Relaxed structures: NaLi2LaBi2

In NaLi2LaBi2, one Na atom in 4 was replaced by Mg, K or Ca. All runs used one cell of 24 atoms, in which the atoms and the lattice relaxed.

NaLi2LaBi2 (C2/m), relaxed in r2SCAN:
{"group": "C2/m", "cell": {"a": 8.349, "b": 4.819, "c": 7.759, "beta": 90.01}, "sites": [["Bi", "4i", 0.1665, 0.5, 0.2514], ["La", "2c", 0, 0, 0.5], ["Li", "4i", 0.1668, 0.5, 0.8449], ["Na", "2a", 0, 0, 0]]}

NaLi2LaBi2 (C2/m), relaxed in PBEsol:
{"group": "C2/m", "cell": {"a": 8.291, "b": 4.785, "c": 7.623, "beta": 90.02}, "sites": [["Bi", "4i", 0.1665, 0.5, 0.2547], ["La", "2c", 0, 0, 0.5], ["Li", "4i", 0.1668, 0.5, 0.8413], ["Na", "2a", 0, 0, 0]]}

NaLi2LaBi2 (C2/m), relaxed in r2SCAN+D3(BJ)-ATM:
{"group": "C2/m", "cell": {"a": 8.296, "b": 4.789, "c": 7.696, "beta": 90.01}, "sites": [["Bi", "4i", 0.1665, 0.5, 0.2504], ["La", "2c", 0, 0, 0.5], ["Li", "4i", 0.1668, 0.5, 0.8463], ["Na", "2a", 0, 0, 0]]}

NaLi2LaBi2 (C2/m), relaxed in HISS:
{"group": "C2/m", "cell": {"a": 8.322, "b": 4.804, "c": 7.761, "beta": 90.0}, "sites": [["Bi", "4i", 0.1665, 0.5, 0.7485], ["La", "2c", 0, 0, 0.5], ["Li", "4i", 0.1668, 0.5, 0.1568], ["Na", "2a", 0, 0, 0]]}

NaLi2LaBi2 (C2/m), relaxed in HSE06:
{"group": "C2/m", "cell": {"a": 8.323, "b": 4.803, "c": 7.733, "beta": 90.01}, "sites": [["Bi", "4i", 0.1665, 0.5, 0.2516], ["La", "2c", 0, 0, 0.5], ["Li", "4i", 0.1668, 0.5, 0.8435], ["Na", "2a", 0, 0, 0]]}

Mg substituting for Na in NaLi2LaBi2 (C2/m), 1 in 4, relaxed in r2SCAN:
{"group": "C2/m", "cell": {"a": 15.394, "b": 9.612, "c": 11.329, "beta": 132.8}, "sites": [["Bi", "4i", 0.2091, 0, 0.6668], ["Bi", "4i", 0.2118, 0.5, 0.6702], ["Bi", "8j", 0.0398, 0.2478, 0.8349], ["La", "4h", 0, 0.247, 0.5], ["La", "4i", 0.2479, 0, 0.9983], ["Li", "4i", 0.0888, 0, 0.3338], ["Li", "4i", 0.0911, 0.5, 0.3335], ["Li", "8j", 0.1617, 0.2506, 0.167], ["Mg", "2a", 0, 0, 0], ["Na", "2b", 0, 0.5, 0], ["Na", "4f", 0.25, 0.25, 0.5]]}

Mg substituting for Na in NaLi2LaBi2 (C2/m), 1 in 4, relaxed in PBEsol:
{"group": "C2/m", "cell": {"a": 15.129, "b": 9.543, "c": 11.197, "beta": 132.5}, "sites": [["Bi", "4i", 0.0401, 0, 0.3299], ["Bi", "4i", 0.0409, 0.5, 0.3333], ["Bi", "8j", 0.2063, 0.2477, 0.165], ["La", "4h", 0, 0.2526, 0.5], ["La", "4i", 0.2497, 0, 0.0015], ["Li", "4i", 0.2444, 0.5, 0.3334], ["Li", "4i", 0.247, 0, 0.3339], ["Li", "8j", 0.0035, 0.2506, 0.1671], ["Mg", "2a", 0, 0, 0], ["Na", "2b", 0, 0.5, 0], ["Na", "4f", 0.25, 0.25, 0.5]]}

Mg substituting for Na in NaLi2LaBi2 (C2/m), 1 in 4, relaxed in r2SCAN+D3(BJ)-ATM:
{"group": "C2/m", "cell": {"a": 15.287, "b": 9.546, "c": 11.252, "beta": 132.78}, "sites": [["Bi", "4i", 0.2094, 0, 0.6667], ["Bi", "4i", 0.2122, 0.5, 0.6701], ["Bi", "8j", 0.0394, 0.2477, 0.835], ["La", "4h", 0, 0.2473, 0.5], ["La", "4i", 0.2482, 0, 0.9985], ["Li", "4i", 0.0891, 0, 0.3341], ["Li", "4i", 0.0915, 0.5, 0.3334], ["Li", "8j", 0.1615, 0.2507, 0.1672], ["Mg", "2a", 0, 0, 0], ["Na", "2b", 0, 0.5, 0], ["Na", "4f", 0.25, 0.25, 0.5]]}

Mg substituting for Na in NaLi2LaBi2 (C2/m), 1 in 4, relaxed in HSE06:
{"group": "C2/m", "cell": {"a": 15.344, "b": 9.57, "c": 11.288, "beta": 132.79}, "sites": [["Bi", "4i", 0.2089, 0, 0.6666], ["Bi", "4i", 0.2127, 0.5, 0.6704], ["Bi", "8j", 0.0396, 0.2476, 0.8353], ["La", "4h", 0, 0.2475, 0.5], ["La", "4i", 0.2479, 0, 0.9988], ["Li", "4i", 0.0879, 0, 0.3343], ["Li", "4i", 0.0904, 0.5, 0.3333], ["Li", "8j", 0.1627, 0.2512, 0.1674], ["Mg", "2a", 0, 0, 0], ["Na", "2b", 0, 0.5, 0], ["Na", "4f", 0.25, 0.25, 0.5]]}

K substituting for Na in NaLi2LaBi2 (C2/m), 1 in 4, relaxed in r2SCAN:
{"group": "C2/m", "cell": {"a": 15.755, "b": 9.696, "c": 11.513, "beta": 133.14}, "sites": [["Bi", "4i", 0.2043, 0.5, 0.6624], ["Bi", "4i", 0.2058, 0, 0.6668], ["Bi", "8j", 0.0444, 0.253, 0.8317], ["K", "2a", 0, 0, 0], ["La", "4h", 0, 0.2526, 0.5], ["La", "4i", 0.2477, 0.5, 0.9983], ["Li", "4i", 0.085, 0, 0.3385], ["Li", "4i", 0.0864, 0.5, 0.333], ["Li", "8j", 0.1689, 0.2538, 0.1694], ["Na", "2b", 0, 0.5, 0], ["Na", "4f", 0.25, 0.25, 0.5]]}

K substituting for Na in NaLi2LaBi2 (C2/m), 1 in 4, relaxed in PBEsol:
{"group": "C2/m", "cell": {"a": 15.451, "b": 9.628, "c": 11.367, "beta": 132.77}, "sites": [["Bi", "4i", 0.2031, 0.5, 0.6624], ["Bi", "4i", 0.2038, 0, 0.6667], ["Bi", "8j", 0.046, 0.2529, 0.8318], ["K", "2a", 0, 0, 0], ["La", "4h", 0, 0.2524, 0.5], ["La", "4i", 0.2479, 0.5, 0.9985], ["Li", "4i", 0.0835, 0, 0.3381], ["Li", "4i", 0.0851, 0.5, 0.3329], ["Li", "8j", 0.1703, 0.2536, 0.1693], ["Na", "2b", 0, 0.5, 0], ["Na", "4f", 0.25, 0.25, 0.5]]}

K substituting for Na in NaLi2LaBi2 (C2/m), 1 in 4, relaxed in r2SCAN+D3(BJ)-ATM:
{"group": "C2/m", "cell": {"a": 15.586, "b": 9.641, "c": 11.421, "beta": 132.99}, "sites": [["Bi", "4i", 0.2049, 0.5, 0.6622], ["Bi", "4i", 0.2064, 0, 0.6668], ["Bi", "8j", 0.0436, 0.2532, 0.8316], ["K", "2a", 0, 0, 0], ["La", "4h", 0, 0.2524, 0.5], ["La", "4i", 0.2479, 0.5, 0.9984], ["Li", "4i", 0.087, 0, 0.3385], ["Li", "4i", 0.0879, 0.5, 0.333], ["Li", "8j", 0.1668, 0.2539, 0.1694], ["Na", "2b", 0, 0.5, 0], ["Na", "4f", 0.25, 0.25, 0.5]]}

K substituting for Na in NaLi2LaBi2 (C2/m), 1 in 4, relaxed in HISS:
{"group": "C2/m", "cell": {"a": 15.802, "b": 9.657, "c": 11.505, "beta": 133.34}, "sites": [["Bi", "4i", 0.2041, 0.5, 0.6625], ["Bi", "4i", 0.2055, 0, 0.6668], ["Bi", "8j", 0.0448, 0.2529, 0.8317], ["K", "2a", 0, 0, 0], ["La", "4h", 0, 0.2528, 0.5], ["La", "4i", 0.2476, 0.5, 0.9982], ["Li", "4i", 0.0828, 0, 0.3379], ["Li", "4i", 0.0848, 0.5, 0.3329], ["Li", "8j", 0.1708, 0.2534, 0.1691], ["Na", "2b", 0, 0.5, 0], ["Na", "4f", 0.25, 0.25, 0.5]]}

K substituting for Na in NaLi2LaBi2 (C2/m), 1 in 4, relaxed in HSE06:
{"group": "C2/m", "cell": {"a": 15.721, "b": 9.663, "c": 11.482, "beta": 133.17}, "sites": [["Bi", "4i", 0.2042, 0.5, 0.6621], ["Bi", "4i", 0.2053, 0, 0.6668], ["Bi", "8j", 0.0447, 0.2531, 0.8317], ["K", "2a", 0, 0, 0], ["La", "4h", 0, 0.2528, 0.5], ["La", "4i", 0.2474, 0.5, 0.9982], ["Li", "4i", 0.0838, 0, 0.3383], ["Li", "4i", 0.0855, 0.5, 0.3328], ["Li", "8j", 0.1702, 0.2537, 0.1693], ["Na", "2b", 0, 0.5, 0], ["Na", "4f", 0.25, 0.25, 0.5]]}

Ca substituting for Na in NaLi2LaBi2 (C2/m), 1 in 4, spin-polarized, relaxed in r2SCAN:
{"group": "C2/m", "cell": {"a": 15.599, "b": 9.634, "c": 11.42, "beta": 133.08}, "sites": [["Bi", "4i", 0.0402, 0.5, 0.3337], ["Bi", "4i", 0.042, 0, 0.3308], ["Bi", "8j", 0.2053, 0.2478, 0.1654], ["Ca", "2a", 0, 0, 0], ["La", "4h", 0, 0.2491, 0.5], ["La", "4i", 0.2487, 0.5, 0.0009], ["Li", "4i", 0.2438, 0.5, 0.3332], ["Li", "4i", 0.244, 0.5, 0.6584], ["Li", "8j", 0.0016, 0.2565, 0.1711], ["Na", "2b", 0, 0.5, 0], ["Na", "4f", 0.25, 0.25, 0.5]]}

Ca substituting for Na in NaLi2LaBi2 (C2/m), 1 in 4, spin-polarized, relaxed in PBEsol:
{"group": "C2/m", "cell": {"a": 15.32, "b": 9.564, "c": 11.279, "beta": 132.78}, "sites": [["Bi", "4i", 0.2047, 0, 0.6663], ["Bi", "4i", 0.2102, 0.5, 0.6692], ["Bi", "8j", 0.0412, 0.2476, 0.8347], ["Ca", "2a", 0, 0, 0], ["La", "4h", 0, 0.2515, 0.5], ["La", "4i", 0.2476, 0.5, 0.9987], ["Li", "4i", 0.0837, 0, 0.3411], ["Li", "4i", 0.0876, 0.5, 0.3331], ["Li", "8j", 0.1707, 0.2562, 0.1708], ["Na", "2b", 0, 0.5, 0], ["Na", "4f", 0.25, 0.25, 0.5]]}

Ca substituting for Na in NaLi2LaBi2 (C2/m), 1 in 4, spin-polarized, relaxed in r2SCAN+D3(BJ)-ATM:
{"group": "C2/m", "cell": {"a": 15.471, "b": 9.576, "c": 11.339, "beta": 133.01}, "sites": [["Bi", "4i", 0.2069, 0, 0.6663], ["Bi", "4i", 0.2115, 0.5, 0.6689], ["Bi", "8j", 0.0394, 0.2479, 0.8344], ["Ca", "2a", 0, 0, 0], ["La", "4h", 0, 0.251, 0.5], ["La", "4i", 0.2477, 0.5, 0.999], ["Li", "4i", 0.0866, 0, 0.3416], ["Li", "4i", 0.0902, 0.5, 0.3332], ["Li", "8j", 0.1686, 0.2565, 0.1711], ["Na", "2b", 0, 0.5, 0], ["Na", "4f", 0.25, 0.25, 0.5]]}

Ca substituting for Na in NaLi2LaBi2 (C2/m), 1 in 4, spin-polarized, relaxed in HISS:
{"group": "C2/m", "cell": {"a": 15.595, "b": 9.599, "c": 11.406, "beta": 133.1}, "sites": [["Bi", "4i", 0.2062, 0, 0.6662], ["Bi", "4i", 0.2106, 0.5, 0.6688], ["Bi", "8j", 0.0398, 0.2478, 0.8348], ["Ca", "2a", 0, 0, 0], ["La", "4h", 0, 0.2507, 0.5], ["La", "4i", 0.2479, 0.5, 0.9994], ["Li", "4i", 0.0845, 0, 0.342], ["Li", "4i", 0.0893, 0.5, 0.3334], ["Li", "8j", 0.1714, 0.2563, 0.1715], ["Na", "2b", 0, 0.5, 0], ["Na", "4f", 0.25, 0.25, 0.5]]}

Ca substituting for Na in NaLi2LaBi2 (C2/m), 1 in 4, spin-polarized, relaxed in HSE06:
{"group": "C2/m", "cell": {"a": 15.541, "b": 9.611, "c": 11.384, "beta": 133.04}, "sites": [["Bi", "4i", 0.2064, 0, 0.6662], ["Bi", "4i", 0.211, 0.5, 0.669], ["Bi", "8j", 0.04, 0.2478, 0.8346], ["Ca", "2a", 0, 0, 0], ["La", "4h", 0, 0.2508, 0.5], ["La", "4i", 0.2477, 0.5, 0.9991], ["Li", "4i", 0.0846, 0, 0.3415], ["Li", "4i", 0.0891, 0.5, 0.3332], ["Li", "8j", 0.1707, 0.2564, 0.1712], ["Na", "2b", 0, 0.5, 0], ["Na", "4f", 0.25, 0.25, 0.5]]}
